Relaxed structures from a DFT study of a Si dangling bond (backed by three O) near the interface of SiO2 on Si(110) (model 2)

They can include metastable forms and reference structures, such as a clean host or a free molecule. Learned potentials proposed many of the starting structures, and made any amorphous part.

A reaction's end (H5O73Si153, net moment 1 μB), relaxed in r2SCAN:
231
Lattice="10.8886 0 0 0 11.5491 0 0.126 0.4346 30.8014" pbc="T T T"
Si 4.136 6.38 0.43
O 0.71 4.453 0.509
O 9.394 5.934 0.462
O 9.524 10.403 0.488
O 5.783 0.267 0.83
O 5.586 7.041 0.758
H 0.552 7.709 0.811
O 7.453 8.913 1.138
Si 1.324 0.117 1.68
Si 2.702 2.073 1.653
Si 8.167 2.268 1.736
Si 8.433 10.106 1.681
Si 6.779 4.102 1.761
Si 8.354 5.875 1.762
Si 6.761 7.568 1.761
Si 1.485 4.082 1.902
Si 2.611 9.709 1.904
Si 6.94 0.323 1.993
Si 1.307 7.799 2.097
Si 2.777 5.985 2.226
Si 4.104 2.09 3.628
Si 0.028 0.171 3.669
Si 9.566 2.119 3.668
Si 5.47 4.032 3.735
Si 4.157 9.786 3.703
Si 9.546 9.79 3.749
Si 5.505 0.188 3.832
Si 0.069 4.008 3.786
Si 9.539 5.881 3.792
Si 5.561 7.88 3.798
Si 10.817 7.831 3.914
Si 4.198 5.978 4.012
Si 1.402 0.175 5.605
Si 2.781 2.088 5.614
Si 8.217 2.095 5.634
Si 2.779 9.796 5.64
Si 1.422 4.006 5.712
Si 6.82 3.985 5.675
Si 8.165 5.912 5.69
Si 1.402 7.873 5.74
Si 6.874 7.887 5.722
Si 8.199 9.826 5.685
Si 6.833 0.19 5.752
Si 2.755 5.946 5.829
Si 0.058 0.175 7.56
Si 4.104 2.086 7.588
Si 9.572 2.091 7.571
Si 0.045 4.012 7.624
Si 5.471 4.002 7.617
Si 9.565 5.934 7.594
Si 5.483 7.874 7.625
Si 10.919 7.874 7.635
Si 4.113 9.797 7.597
Si 9.574 9.81 7.6
Si 5.473 0.174 7.655
Si 4.131 5.941 7.708
Si 1.393 0.172 9.504
Si 2.752 2.096 9.529
Si 8.21 2.092 9.505
Si 6.843 4.009 9.538
Si 8.205 5.935 9.519
Si 1.393 7.867 9.547
Si 6.851 7.869 9.536
Si 2.752 9.795 9.526
Si 8.208 9.799 9.529
Si 6.845 0.17 9.56
Si 1.393 4.019 9.564
Si 2.755 5.941 9.607
Si 10.915 0.173 11.426
Si 9.56 2.103 11.434
Si 9.556 5.937 11.45
Si 5.476 0.173 11.472
Si 4.12 2.096 11.462
Si 5.486 4.017 11.481
Si 10.931 4.016 11.499
Si 4.122 5.934 11.516
Si 5.476 7.865 11.45
Si 10.919 7.862 11.453
Si 4.119 9.793 11.453
Si 9.56 9.79 11.458
Si 8.192 2.118 13.349
Si 1.414 7.842 13.348
Si 1.405 11.717 13.333
Si 6.843 0.191 13.383
Si 2.784 2.076 13.411
Si 1.408 3.996 13.443
Si 6.82 4.033 13.433
Si 2.771 5.919 13.448
Si 8.19 5.953 13.368
Si 6.807 7.873 13.381
Si 2.75 9.789 13.374
Si 8.172 9.798 13.37
Si 10.941 7.875 15.238
Si 10.918 11.717 15.229
Si 9.544 2.094 15.26
Si 9.575 5.921 15.267
Si 5.412 7.885 15.289
Si 9.573 9.776 15.254
Si 4.1 9.858 15.308
Si 5.534 11.693 15.331
Si 4.133 2.078 15.37
Si 5.465 4.012 15.401
Si 10.926 4 15.373
Si 4.066 5.936 15.428
Si 8.146 5.836 17.127
Si 6.828 7.783 17.144
Si 1.46 8.078 17.103
Si 1.3 0.333 17.197
Si 8.18 1.982 17.175
Si 6.953 11.557 17.235
Si 2.731 2.18 17.288
Si 2.628 6.032 17.344
Si 8.37 9.586 17.264
Si 2.808 9.979 17.285
Si 6.765 3.914 17.389
Si 1.296 4.071 17.402
O 0.108 0.586 18.336
O 9.505 9.293 18.467
Si 9.823 1.639 18.811
Si 10.898 8.478 18.844
Si 9.401 5.8 19.08
Si 5.485 7.764 19.068
Si 5.595 11.799 19.127
O 10.601 6.928 19.233
Si 4.31 9.812 19.171
Si 3.996 1.968 19.274
Si 10.659 3.775 19.274
Si 3.936 5.987 19.297
Si 5.289 4.03 19.363
O 0.851 9.212 20.038
O 9.196 0.961 20.173
O 6.601 7.58 20.265
O 6.576 0.609 20.415
H 3.508 9.778 20.421
Si 7.955 6.756 20.641
O 7.786 2.998 20.916
O 1.517 11.646 20.885
Si 7.873 1.381 21.005
Si 2.637 1.265 21.163
O 8.938 7.921 21.204
Si 6.694 4.138 21.297
Si 0.976 10.18 21.342
Si 0.683 3.734 21.441
O 1.38 5.196 21.442
Si 2.825 5.915 21.428
O 1.807 2.575 21.622
O 7.452 5.551 21.623
O 10.358 10.132 21.955
O 2.557 7.311 22.175
Si 9.101 9.148 22.238
O 3.784 4.993 22.346
O 7.73 10.012 22.297
O 3.62 0.762 22.36
O 2.044 9.739 22.493
O 7.949 1.032 22.571
O 5.976 3.768 22.718
O 10.584 3.62 22.758
Si 2.808 8.517 23.212
Si 7.378 11.25 23.29
O 4.441 8.571 23.422
Si 4.908 4.727 23.469
O 9.312 8.408 23.639
O 5.791 11.339 23.56
Si 4.414 0.647 23.782
O 5.542 6.15 23.907
H 7.913 2.907 24.238
Si 10.954 3.406 24.329
O 1.683 3.506 24.417
Si 5.351 7.667 24.444
O 8.223 11.099 24.647
H 7.851 3.479 24.703
O 4.256 3.962 24.745
O 2.205 8.32 24.721
O 6.817 8.306 24.659
O 10.541 1.937 24.885
Si 8.409 8.023 24.907
O 3.485 11.39 24.887
O 2.557 5.858 25.161
O 8.651 6.466 25.19
Si 2.768 4.276 25.32
O 10.303 4.488 25.351
Si 2.848 7.297 25.82
O 4.465 7.581 25.835
O 9.03 8.98 26.059
Si 8.691 10.558 26.093
Si 9.682 5.724 26.178
Si 10.268 1.539 26.439
Si 3.362 11.452 26.509
O 10.866 6.719 26.622
O 9.94 11.492 26.563
O 8.96 2.341 26.916
O 2.522 3.9 26.871
O 3.2 1.433 26.987
O 2.036 10.646 27.012
O 6.465 1.454 27.081
O 7.415 10.573 27.058
O 4.77 10.924 27.144
O 6.819 3.929 27.214
H 5.676 6.862 27.238
O 0.655 2.009 27.337
O 6.617 6.657 27.272
O 2.321 7.316 27.35
O 8.869 5.409 27.546
Si 2.177 2.504 27.618
Si 7.531 2.536 27.629
Si 6.224 11.488 27.581
Si 7.28 5.332 27.88
Si 0.774 7.276 27.907
O 0.466 8.828 28.238
Si 1.355 10.168 28.42
O 7.873 2.479 29.232
O 2.495 2.743 29.193
O 0.397 6.36 29.198
O 0.413 11.204 29.221
O 6.457 11.544 29.168
O 2.618 10.002 29.377
O 6.957 5.161 29.467
O 9.757 4.199 29.825
O 4.017 0.805 29.927
O 5.13 3.128 29.951
O 10.232 1.676 30.202
Si 3.699 2.375 30.241
Si 9.081 2.797 30.29
O 4.508 5.5 30.337
O 3.457 7.867 30.312
Si 5.362 11.536 30.32
Si 5.814 4.532 30.442
Si 10.565 5.488 30.372
O 4.995 9.985 30.504
Si 3.471 9.461 30.605
Si 10.818 11.791 30.653

A reaction's end (H5O73Si153, net moment 1 μB), relaxed in r2SCAN:
231
Lattice="10.8886 0 0 0 11.5491 0 0.126 0.4346 30.8014" pbc="T T T"
Si 4.132 6.376 0.428
O 0.708 4.452 0.506
O 9.391 5.934 0.464
O 9.517 10.407 0.486
O 5.767 0.247 0.835
O 5.582 7.04 0.757
H 0.553 7.708 0.81
O 7.449 8.91 1.137
Si 2.699 2.069 1.645
Si 1.324 0.111 1.677
Si 8.158 2.264 1.725
Si 8.428 10.104 1.681
Si 6.774 4.1 1.76
Si 8.35 5.873 1.762
Si 6.756 7.565 1.76
Si 1.483 4.079 1.899
Si 2.615 9.704 1.903
Si 6.932 0.317 1.991
Si 1.308 7.797 2.096
Si 2.776 5.981 2.225
Si 4.1 2.087 3.624
Si 0.027 0.168 3.666
Si 9.561 2.115 3.659
Si 5.467 4.029 3.735
Si 4.157 9.783 3.705
Si 9.544 9.787 3.747
Si 5.503 0.187 3.834
Si 0.065 4.003 3.782
Si 9.537 5.879 3.791
Si 5.56 7.877 3.798
Si 10.816 7.828 3.913
Si 4.196 5.976 4.011
Si 1.4 0.173 5.604
Si 2.779 2.086 5.612
Si 8.217 2.093 5.631
Si 2.777 9.794 5.64
Si 1.42 4.003 5.709
Si 6.819 3.983 5.674
Si 8.165 5.91 5.69
Si 1.4 7.87 5.739
Si 6.874 7.884 5.722
Si 8.199 9.824 5.684
Si 6.833 0.188 5.752
Si 2.753 5.943 5.828
Si 0.058 0.173 7.56
Si 4.104 2.084 7.587
Si 9.572 2.089 7.569
Si 0.045 4.01 7.624
Si 5.471 4 7.618
Si 9.565 5.931 7.594
Si 0.03 7.872 7.635
Si 5.483 7.872 7.625
Si 4.113 9.795 7.597
Si 9.574 9.808 7.6
Si 5.473 0.172 7.655
Si 4.13 5.938 7.707
Si 1.394 0.17 9.505
Si 2.753 2.094 9.53
Si 8.211 2.09 9.505
Si 6.844 4.006 9.54
Si 8.206 5.933 9.52
Si 1.395 7.865 9.547
Si 6.851 7.867 9.536
Si 2.753 9.793 9.527
Si 8.21 9.797 9.529
Si 6.846 0.169 9.56
Si 1.394 4.017 9.563
Si 2.757 5.939 9.607
Si 10.918 0.172 11.428
Si 9.562 2.101 11.435
Si 5.479 0.171 11.472
Si 4.122 2.094 11.464
Si 5.489 4.015 11.484
Si 10.933 4.014 11.499
Si 4.125 5.932 11.517
Si 9.557 5.935 11.45
Si 5.478 7.864 11.451
Si 10.921 7.86 11.453
Si 4.121 9.792 11.453
Si 9.562 9.789 11.459
Si 1.417 7.84 13.348
Si 1.407 11.716 13.335
Si 6.847 0.19 13.383
Si 2.788 2.075 13.414
Si 8.196 2.117 13.352
Si 1.412 3.995 13.443
Si 6.823 4.031 13.438
Si 2.775 5.917 13.449
Si 8.193 5.952 13.37
Si 6.81 7.872 13.382
Si 2.753 9.788 13.375
Si 8.175 9.797 13.371
Si 10.946 7.874 15.238
Si 10.923 11.717 15.233
Si 9.548 2.094 15.264
Si 9.579 5.919 15.267
Si 5.416 7.884 15.29
Si 9.579 9.775 15.254
Si 4.104 9.858 15.309
Si 5.538 11.692 15.331
Si 4.136 2.076 15.375
Si 5.47 4.01 15.409
Si 10.931 4 15.374
Si 4.071 5.934 15.43
Si 8.152 5.833 17.129
Si 6.835 7.781 17.143
Si 1.467 8.077 17.102
Si 1.304 0.332 17.203
Si 8.185 1.981 17.181
Si 6.958 11.556 17.234
Si 2.736 2.179 17.296
Si 2.636 6.033 17.348
Si 8.375 9.585 17.264
Si 2.814 9.978 17.287
Si 6.769 3.913 17.4
Si 1.304 4.071 17.402
O 0.109 0.583 18.341
O 9.509 9.29 18.467
Si 9.828 1.638 18.819
Si 10.904 8.477 18.841
Si 9.411 5.798 19.078
Si 5.499 7.766 19.07
Si 5.6 11.8 19.125
O 10.61 6.927 19.229
Si 4.319 9.811 19.172
Si 4.003 1.968 19.284
Si 10.669 3.775 19.271
Si 3.949 5.992 19.301
Si 5.297 4.03 19.382
O 0.858 9.216 20.032
O 9.202 0.968 20.186
O 6.62 7.584 20.264
O 6.583 0.613 20.41
H 3.517 9.777 20.422
Si 7.971 6.755 20.642
O 7.789 2.999 20.935
O 1.527 11.649 20.883
Si 7.874 1.381 21.014
Si 2.649 1.264 21.177
O 8.963 7.91 21.208
Si 6.705 4.143 21.323
Si 0.983 10.184 21.335
Si 0.698 3.738 21.434
O 1.401 5.196 21.44
Si 2.841 5.924 21.432
O 1.816 2.576 21.625
O 7.468 5.556 21.629
O 10.37 10.131 21.956
O 2.563 7.311 22.192
Si 9.116 9.143 22.236
O 3.811 5.003 22.343
O 7.744 10.002 22.276
O 3.616 0.768 22.385
O 2.053 9.746 22.485
O 7.928 1.024 22.578
O 10.59 3.629 22.745
O 6.006 3.794 22.764
Si 2.809 8.529 23.216
Si 7.37 11.226 23.277
O 4.439 8.594 23.429
Si 4.923 4.765 23.484
O 5.781 11.268 23.525
O 9.313 8.414 23.645
Si 4.42 0.572 23.784
O 5.558 6.191 23.899
H 4.792 1.86 24.344
Si 10.957 3.417 24.316
O 1.687 3.528 24.412
H 7.862 3.217 24.453
Si 5.35 7.697 24.453
O 8.21 11.084 24.639
O 2.199 8.348 24.724
O 6.815 8.336 24.676
O 4.256 4.042 24.773
O 10.551 1.944 24.867
Si 8.406 8.036 24.913
O 3.486 11.334 24.884
O 2.514 5.888 25.17
O 8.636 6.477 25.193
Si 2.754 4.311 25.326
O 10.287 4.493 25.332
Si 2.833 7.323 25.824
O 4.454 7.593 25.837
O 9.032 8.989 26.068
Si 8.68 10.564 26.09
Si 9.667 5.724 26.171
Si 10.254 1.552 26.419
Si 3.346 11.44 26.5
O 10.855 6.713 26.623
O 9.925 11.507 26.554
O 3.166 1.433 26.938
O 8.933 2.358 26.86
O 2.507 3.912 26.87
O 2.024 10.638 27.017
O 6.449 1.458 27.074
O 7.401 10.579 27.052
O 6.795 3.934 27.208
H 5.667 6.867 27.247
O 4.753 10.935 27.155
O 0.63 2.028 27.332
O 6.607 6.664 27.282
O 2.306 7.341 27.354
O 8.856 5.4 27.538
Si 2.161 2.505 27.6
Si 7.519 2.544 27.607
Si 6.213 11.494 27.581
Si 7.268 5.332 27.878
Si 0.758 7.282 27.907
O 0.438 8.831 28.238
Si 1.335 10.165 28.422
O 7.887 2.476 29.204
O 2.494 2.729 29.174
O 0.39 6.364 29.199
O 0.396 11.211 29.213
O 6.456 11.554 29.167
O 2.588 9.994 29.39
O 6.954 5.153 29.466
O 9.753 4.202 29.822
O 4.012 0.799 29.919
O 5.127 3.122 29.948
O 10.236 1.684 30.211
Si 3.693 2.369 30.23
Si 9.077 2.799 30.279
O 4.505 5.495 30.334
O 3.452 7.86 30.309
Si 5.356 11.529 30.314
Si 5.809 4.527 30.441
Si 10.561 5.49 30.372
O 4.988 9.976 30.477
Si 3.465 9.454 30.601
Si 10.814 11.793 30.652

A reaction's end (H5O73Si153, net moment 1 μB), relaxed in r2SCAN:
231
Lattice="10.8886 0 0 0 11.5491 0 0.126 0.4346 30.8014" pbc="T T T"
Si 4.136 6.38 0.43
O 0.711 4.452 0.509
O 9.395 5.934 0.462
O 9.524 10.403 0.488
O 5.781 0.265 0.832
O 5.586 7.041 0.759
H 0.553 7.708 0.811
O 7.453 8.912 1.138
Si 1.325 0.116 1.68
Si 2.702 2.072 1.653
Si 8.167 2.267 1.735
Si 8.433 10.106 1.682
Si 6.78 4.102 1.762
Si 8.355 5.875 1.762
Si 6.761 7.567 1.761
Si 1.486 4.081 1.902
Si 2.611 9.708 1.904
Si 6.94 0.322 1.994
Si 1.307 7.799 2.097
Si 2.778 5.984 2.226
Si 4.104 2.09 3.628
Si 0.028 0.171 3.669
Si 9.566 2.119 3.668
Si 5.47 4.032 3.735
Si 4.157 9.785 3.704
Si 9.546 9.79 3.749
Si 5.505 0.188 3.833
Si 0.069 4.008 3.786
Si 9.539 5.881 3.792
Si 5.561 7.88 3.799
Si 10.818 7.831 3.914
Si 4.198 5.978 4.012
Si 1.402 0.175 5.606
Si 2.781 2.088 5.614
Si 8.217 2.095 5.634
Si 2.779 9.796 5.64
Si 1.422 4.006 5.712
Si 6.82 3.986 5.675
Si 8.165 5.913 5.69
Si 1.402 7.873 5.74
Si 6.874 7.887 5.723
Si 8.199 9.826 5.685
Si 6.834 0.19 5.753
Si 2.755 5.946 5.829
Si 0.058 0.176 7.56
Si 4.104 2.087 7.588
Si 9.573 2.092 7.571
Si 0.045 4.013 7.624
Si 5.471 4.003 7.617
Si 9.565 5.934 7.594
Si 0.03 7.874 7.635
Si 5.483 7.875 7.625
Si 4.113 9.798 7.597
Si 9.574 9.81 7.6
Si 5.473 0.175 7.655
Si 4.131 5.941 7.708
Si 1.393 0.172 9.504
Si 2.752 2.097 9.529
Si 8.21 2.092 9.505
Si 6.843 4.009 9.538
Si 8.205 5.935 9.519
Si 1.393 7.867 9.547
Si 6.851 7.87 9.536
Si 2.752 9.796 9.526
Si 8.209 9.799 9.529
Si 6.845 0.171 9.56
Si 1.393 4.019 9.564
Si 2.755 5.942 9.607
Si 10.915 0.174 11.426
Si 9.56 2.103 11.434
Si 9.556 5.938 11.45
Si 5.476 0.174 11.472
Si 4.12 2.097 11.462
Si 5.486 4.018 11.481
Si 10.931 4.016 11.499
Si 4.122 5.935 11.516
Si 5.476 7.866 11.45
Si 10.919 7.863 11.453
Si 4.119 9.794 11.453
Si 9.56 9.791 11.458
Si 8.192 2.119 13.349
Si 1.414 7.843 13.348
Si 1.405 11.718 13.333
Si 6.843 0.192 13.383
Si 2.784 2.077 13.411
Si 1.408 3.997 13.443
Si 6.82 4.034 13.433
Si 2.771 5.92 13.448
Si 8.19 5.954 13.368
Si 6.807 7.874 13.381
Si 2.75 9.79 13.374
Si 8.172 9.799 13.37
Si 10.941 7.876 15.238
Si 10.918 11.718 15.229
Si 9.544 2.095 15.26
Si 9.575 5.922 15.266
Si 5.412 7.886 15.289
Si 9.573 9.777 15.254
Si 4.1 9.859 15.308
Si 5.534 11.694 15.332
Si 4.132 2.079 15.37
Si 5.465 4.013 15.401
Si 10.926 4.001 15.373
Si 4.066 5.936 15.428
Si 8.146 5.836 17.127
Si 6.828 7.783 17.144
Si 1.459 8.078 17.103
Si 1.3 0.333 17.197
Si 8.18 1.982 17.175
Si 6.952 11.557 17.235
Si 2.731 2.18 17.288
Si 2.627 6.033 17.344
Si 8.37 9.586 17.264
Si 2.808 9.979 17.285
Si 6.764 3.915 17.389
Si 1.296 4.072 17.402
O 0.108 0.587 18.336
O 9.504 9.293 18.467
Si 9.823 1.639 18.811
Si 10.898 8.478 18.844
Si 9.4 5.8 19.079
Si 5.485 7.765 19.067
Si 5.595 11.799 19.127
O 10.6 6.928 19.233
Si 4.31 9.812 19.171
Si 3.996 1.968 19.274
Si 10.658 3.775 19.274
Si 3.936 5.987 19.297
Si 5.289 4.03 19.362
O 0.851 9.212 20.038
O 9.196 0.961 20.173
O 6.601 7.58 20.264
O 6.576 0.609 20.416
H 3.507 9.778 20.421
Si 7.955 6.756 20.641
O 7.785 2.997 20.916
O 1.516 11.645 20.885
Si 7.873 1.38 21.005
Si 2.637 1.265 21.163
O 8.938 7.921 21.204
Si 6.693 4.138 21.297
Si 0.975 10.18 21.342
Si 0.682 3.734 21.441
O 1.379 5.196 21.441
Si 2.824 5.915 21.428
O 1.806 2.575 21.621
O 7.452 5.551 21.622
O 10.358 10.132 21.955
O 2.556 7.31 22.176
Si 9.101 9.147 22.238
O 3.783 4.992 22.346
O 7.73 10.012 22.297
O 3.619 0.762 22.36
O 2.044 9.739 22.493
O 7.949 1.031 22.571
O 5.975 3.768 22.718
O 10.583 3.62 22.758
Si 2.808 8.516 23.212
Si 7.378 11.249 23.29
O 4.441 8.571 23.422
Si 4.907 4.727 23.469
O 9.312 8.407 23.639
O 5.791 11.338 23.559
Si 4.414 0.646 23.782
O 5.541 6.15 23.906
H 7.924 2.909 24.226
Si 10.955 3.406 24.328
O 1.684 3.506 24.416
Si 5.35 7.666 24.444
O 8.221 11.098 24.648
H 7.853 3.475 24.699
O 4.256 3.962 24.745
O 2.205 8.32 24.721
O 6.816 8.305 24.659
O 10.542 1.937 24.884
Si 8.409 8.022 24.906
O 3.485 11.389 24.888
O 2.556 5.858 25.161
O 8.65 6.465 25.19
Si 2.768 4.276 25.32
O 10.304 4.487 25.351
Si 2.848 7.297 25.82
O 4.465 7.581 25.834
O 9.03 8.98 26.059
Si 8.691 10.557 26.093
Si 9.682 5.724 26.178
Si 10.268 1.538 26.438
Si 3.362 11.452 26.51
O 10.866 6.718 26.622
O 9.941 11.491 26.562
O 8.961 2.341 26.915
O 2.522 3.9 26.87
O 3.201 1.433 26.987
O 2.037 10.646 27.012
O 6.467 1.453 27.08
O 7.416 10.572 27.06
O 4.77 10.924 27.144
O 6.82 3.928 27.214
H 5.677 6.86 27.239
O 0.655 2.008 27.337
O 6.617 6.656 27.273
O 2.321 7.316 27.35
O 8.869 5.408 27.546
Si 2.177 2.503 27.617
Si 7.532 2.535 27.629
Si 6.225 11.487 27.581
Si 7.281 5.331 27.881
Si 0.774 7.275 27.907
O 0.466 8.827 28.237
Si 1.355 10.167 28.42
O 7.874 2.478 29.232
O 2.495 2.742 29.193
O 0.397 6.36 29.198
O 0.412 11.204 29.22
O 6.457 11.545 29.168
O 2.616 10.001 29.379
O 6.958 5.16 29.468
O 9.757 4.199 29.825
O 4.016 0.805 29.928
O 5.13 3.127 29.951
O 10.234 1.676 30.203
Si 3.699 2.375 30.241
Si 9.081 2.796 30.29
O 4.509 5.499 30.337
O 3.458 7.866 30.312
Si 5.362 11.536 30.32
Si 5.814 4.531 30.443
Si 10.565 5.488 30.372
O 4.995 9.984 30.502
Si 3.472 9.46 30.605
Si 10.819 11.791 30.653

A reaction's end (H5O73Si153, net moment 1 μB), relaxed in r2SCAN:
231
Lattice="10.8886 0 0 0 11.5491 0 0.126 0.4346 30.8014" pbc="T T T"
Si 4.129 6.377 0.443
O 0.711 4.462 0.505
O 9.39 5.939 0.463
O 9.515 10.409 0.487
O 5.758 0.24 0.837
O 5.58 7.04 0.761
H 0.551 7.707 0.813
O 7.448 8.909 1.137
Si 2.697 2.073 1.642
Si 1.324 0.112 1.675
Si 8.156 2.26 1.719
Si 8.425 10.105 1.681
Si 6.778 4.098 1.758
Si 8.35 5.874 1.762
Si 6.757 7.566 1.763
Si 1.482 4.083 1.898
Si 2.616 9.706 1.898
Si 6.927 0.316 1.988
Si 1.305 7.802 2.099
Si 2.771 5.986 2.236
Si 4.099 2.089 3.622
Si 0.028 0.168 3.665
Si 9.559 2.114 3.655
Si 5.468 4.03 3.732
Si 4.156 9.784 3.704
Si 9.542 9.79 3.747
Si 5.501 0.189 3.834
Si 0.064 4.003 3.781
Si 9.537 5.88 3.791
Si 5.56 7.879 3.801
Si 10.814 7.831 3.915
Si 4.197 5.977 4.016
Si 1.4 0.174 5.604
Si 2.779 2.087 5.611
Si 8.217 2.093 5.629
Si 2.777 9.795 5.639
Si 1.419 4.003 5.708
Si 6.819 3.983 5.673
Si 8.165 5.911 5.69
Si 1.4 7.871 5.739
Si 6.874 7.885 5.724
Si 8.198 9.826 5.685
Si 6.832 0.189 5.752
Si 2.753 5.943 5.831
Si 0.059 0.174 7.56
Si 4.104 2.086 7.587
Si 9.572 2.09 7.568
Si 0.045 4.011 7.624
Si 5.471 4.001 7.618
Si 9.565 5.932 7.595
Si 5.482 7.873 7.626
Si 10.919 7.873 7.636
Si 4.113 9.796 7.597
Si 9.574 9.809 7.6
Si 5.472 0.174 7.656
Si 4.13 5.939 7.709
Si 1.395 0.171 9.505
Si 2.754 2.095 9.53
Si 8.212 2.091 9.505
Si 6.844 4.007 9.541
Si 8.206 5.933 9.521
Si 1.395 7.865 9.548
Si 6.852 7.868 9.537
Si 2.754 9.794 9.527
Si 8.21 9.798 9.53
Si 6.846 0.17 9.56
Si 1.394 4.017 9.564
Si 2.757 5.94 9.609
Si 10.919 0.173 11.429
Si 9.563 2.102 11.436
Si 5.48 0.172 11.473
Si 4.123 2.095 11.464
Si 5.49 4.015 11.486
Si 10.934 4.015 11.499
Si 4.126 5.933 11.519
Si 9.558 5.936 11.451
Si 5.479 7.864 11.453
Si 10.922 7.861 11.454
Si 4.122 9.792 11.454
Si 9.563 9.79 11.459
Si 1.419 7.84 13.349
Si 1.409 11.717 13.336
Si 6.848 0.19 13.384
Si 2.789 2.076 13.415
Si 8.197 2.117 13.354
Si 1.413 3.995 13.443
Si 6.824 4.031 13.441
Si 8.194 5.952 13.371
Si 6.812 7.872 13.383
Si 2.754 9.789 13.376
Si 8.177 9.797 13.372
Si 2.776 5.917 13.451
Si 10.948 7.873 15.239
Si 10.925 11.717 15.235
Si 9.55 2.094 15.266
Si 9.58 5.919 15.269
Si 5.418 7.884 15.291
Si 9.581 9.775 15.255
Si 4.106 9.857 15.31
Si 5.54 11.692 15.333
Si 4.137 2.076 15.376
Si 5.472 4.009 15.413
Si 10.933 4 15.374
Si 4.073 5.934 15.432
Si 8.153 5.832 17.13
Si 6.836 7.78 17.144
Si 1.47 8.075 17.103
Si 1.305 0.331 17.206
Si 8.187 1.98 17.183
Si 6.96 11.555 17.235
Si 2.738 2.178 17.297
Si 8.377 9.584 17.264
Si 2.816 9.977 17.289
Si 6.77 3.912 17.407
Si 1.307 4.071 17.401
Si 2.64 6.032 17.351
O 0.111 0.581 18.343
O 9.511 9.288 18.467
Si 9.83 1.637 18.821
Si 10.906 8.475 18.84
Si 9.411 5.796 19.08
Si 5.503 7.765 19.073
Si 5.603 11.8 19.126
O 10.612 6.924 19.229
Si 4.322 9.81 19.174
Si 4.006 1.967 19.285
Si 10.672 3.774 19.269
Si 3.953 5.989 19.305
Si 5.301 4.029 19.393
O 0.86 9.211 20.031
O 9.205 0.97 20.189
O 6.626 7.585 20.265
O 6.585 0.615 20.41
H 3.521 9.776 20.424
Si 7.974 6.754 20.646
O 7.793 3.001 20.94
O 1.53 11.644 20.878
Si 7.876 1.383 21.018
Si 2.651 1.259 21.174
O 8.968 7.907 21.215
Si 6.709 4.142 21.338
Si 0.986 10.18 21.333
Si 0.7 3.733 21.431
O 1.41 5.187 21.445
Si 2.849 5.917 21.438
O 1.814 2.567 21.625
O 7.469 5.559 21.635
O 10.373 10.13 21.954
O 2.564 7.302 22.199
Si 9.119 9.143 22.238
O 3.827 4.999 22.344
O 7.747 10.003 22.271
O 3.618 0.763 22.382
O 2.055 9.741 22.481
O 7.926 1.026 22.582
O 10.584 3.623 22.734
O 6.026 3.796 22.788
Si 2.811 8.526 23.216
Si 7.37 11.224 23.275
O 4.441 8.591 23.424
Si 4.931 4.762 23.495
O 5.781 11.263 23.526
O 9.317 8.423 23.652
Si 4.42 0.567 23.782
O 5.557 6.19 23.916
H 4.788 1.856 24.342
Si 10.956 3.418 24.305
O 1.683 3.549 24.392
Si 5.351 7.702 24.455
O 8.211 11.081 24.635
O 6.817 8.341 24.67
O 2.203 8.351 24.726
O 4.252 4.036 24.778
O 10.563 1.943 24.861
Si 8.406 8.039 24.916
O 3.483 11.33 24.881
O 2.527 5.897 25.175
O 8.636 6.48 25.192
Si 2.748 4.317 25.321
O 10.268 4.486 25.317
Si 2.841 7.332 25.83
O 4.459 7.614 25.841
O 9.023 8.99 26.077
Si 8.674 10.566 26.09
Si 9.666 5.72 26.166
Si 10.243 1.553 26.408
Si 3.336 11.441 26.497
O 10.86 6.703 26.616
O 9.919 11.509 26.552
O 8.91 2.357 26.817
O 3.143 1.434 26.929
O 2.468 3.907 26.858
O 2.017 10.635 27.015
O 7.391 10.595 27.046
O 6.43 1.473 27.073
O 6.795 3.949 27.192
O 4.744 10.945 27.159
O 0.605 2.028 27.342
O 6.639 6.692 27.279
H 5.696 6.89 27.255
O 2.302 7.355 27.355
O 8.861 5.394 27.537
Si 2.14 2.502 27.597
Si 7.512 2.554 27.59
Si 6.204 11.507 27.579
H 4.287 5.347 27.805
Si 7.27 5.342 27.872
Si 0.752 7.283 27.901
O 0.422 8.832 28.23
Si 1.326 10.162 28.419
O 7.896 2.486 29.183
O 2.491 2.733 29.167
O 0.388 6.369 29.196
O 0.393 11.21 29.213
O 6.451 11.566 29.165
O 2.578 9.98 29.387
O 6.942 5.159 29.458
O 9.755 4.206 29.824
O 4.003 0.799 29.917
O 5.126 3.12 29.942
O 10.235 1.685 30.208
Si 3.689 2.371 30.224
Si 9.077 2.801 30.271
O 3.454 7.853 30.311
Si 5.349 11.53 30.31
Si 5.809 4.523 30.441
O 4.496 5.482 30.368
Si 10.562 5.496 30.372
O 4.983 9.975 30.461
Si 3.463 9.448 30.595
Si 10.811 11.794 30.652
